Relaxed crystal structures

NiAs2 (Pbca), relaxed in r2SCAN:
{"group": "Pbca", "cell": {"a": 5.758, "b": 5.836, "c": 11.441}, "sites": [["Ni", "8c", 0.0037, 0.1765, 0.1285], ["As", "8c", 0.1198, 0.5563, 0.181], ["As", "8c", 0.1344, 0.1883, 0.9312]]}

OsAs2 (Pnnm), relaxed in r2SCAN:
{"group": "Pnnm", "cell": {"a": 5.423, "b": 6.21, "c": 3.042}, "sites": [["Os", "2a", 0, 0, 0], ["As", "4g", 0.1713, 0.3663, 0]]}

OsAs2 (Pnnm), relaxed in r2SCANh:
{"group": "Pnnm", "cell": {"a": 5.402, "b": 6.191, "c": 3.026}, "sites": [["Os", "2a", 0, 0, 0], ["As", "4g", 0.1707, 0.3668, 0]]}

RuAs2 (Pnnm), relaxed in r2SCAN:
{"group": "Pnnm", "cell": {"a": 5.435, "b": 6.204, "c": 3}, "sites": [["Ru", "2a", 0, 0, 0], ["As", "4g", 0.1709, 0.3666, 0]]}

IrAs2 (Fdd2), relaxed in r2SCAN:
{"group": "Fdd2", "cell": {"a": 10.295, "b": 12.209, "c": 6.766}, "sites": [["Ir", "8a", 0, 0, 0.22], ["Ir", "8a", 0, 0, 0.7782], ["As", "16b", 0.1699, 0.936, -0.0057], ["As", "16b", 0.1445, 0.9365, 0.5036]]}

RhAs2 (P21/c), relaxed in r2SCAN:
{"group": "P2_1/c", "cell": {"a": 6.093, "b": 6.104, "c": 6.178, "beta": 114.16}, "sites": [["Rh", "4e", 0.2721, 0.0009, 0.2887], ["As", "4e", 0.3388, 0.3709, 0.182], ["As", "4e", 0.1563, 0.6275, 0.3691]]}

LaAs2 (P21/c), relaxed in PBEsol:
{"group": "P2_1/n", "cell": {"a": 4.184, "b": 6.828, "c": 10.219, "beta": 95.97}, "sites": [["La", "4e", 0.7728, 0.1801, 0.3635], ["As", "4e", 0.2123, 0.3488, 0.1746], ["As", "4e", 0.8258, 0.1226, 0.0514]]}

IrAs2 (P2/c), relaxed in r2SCAN:
{"group": "P2/c", "cell": {"a": 6.103, "b": 6.78, "c": 10.28, "beta": 90.15}, "sites": [["Ir", "4g", 0.0005, 0.224, 0.9901], ["Ir", "2f", 0.5, 0.036, 0.25], ["Ir", "2f", 0.5, 0.4718, 0.25], ["As", "4g", 0.8663, 0.016, 0.1637], ["As", "4g", 0.8779, 0.4897, 0.1501], ["As", "4g", 0.3708, 0.2501, 0.0769], ["As", "4g", 0.3742, 0.7535, 0.1091]]}
